Relaxed surfaces of Sc2Mo (P4/nmm)

Miller indices refer to the conventional cell with roughly a = 3.2 Å, c = 12.3 Å. A slab's termination, or an adsorbate's site, needn't be the most stable one. Unless it was free, the lattice is the bulk crystal's, which may come from another functional.

A (001) slab (2 Mo and 4 Sc atoms, net moment 1.2 μB), relaxed in RPBE with the first 2 atoms held:
6
Lattice="3.249 0 0 0 3.249 0 0 0 24.7805" pbc="T T F"
Mo 0.812 0.812 10.647
Sc 2.437 2.437 12.453
Sc 0.812 0.812 7.511
Mo 2.437 2.437 9.237
Sc 0.812 0.812 15.041
Sc 2.437 2.437 17.25

A (001) slab with CO added as an adsorbate (1 C, 8 Mo, 1 O and 16 Sc atoms, net moment 1.4 μB), relaxed in RPBE with the first 16 atoms held:
26
Lattice="6.498 0 0 0 6.498 0 0 0 24.7805" pbc="T T F"
Sc 0.812 0.812 6.261
Sc 4.061 0.812 6.261
Sc 0.812 4.061 6.261
Sc 4.061 4.061 6.261
Mo 2.437 2.437 7.987
Mo 5.686 2.437 7.987
Mo 2.437 5.686 7.987
Mo 5.686 5.686 7.987
Mo 0.812 0.812 9.397
Mo 4.061 0.812 9.397
Mo 0.812 4.061 9.397
Mo 4.061 4.061 9.397
Sc 2.437 2.437 11.203
Sc 5.686 2.437 11.203
Sc 2.437 5.686 11.203
Sc 5.686 5.686 11.203
Sc 4.078 0.812 13.733
Sc 0.781 4.061 13.672
Sc 4.022 4.061 13.76
Sc 0.848 0.812 13.904
Sc 5.693 2.403 15.986
Sc 5.693 5.719 15.985
Sc 2.399 2.375 16.137
Sc 2.399 5.747 16.135
C 0.743 0.813 16.246
O 1.794 0.811 17.305
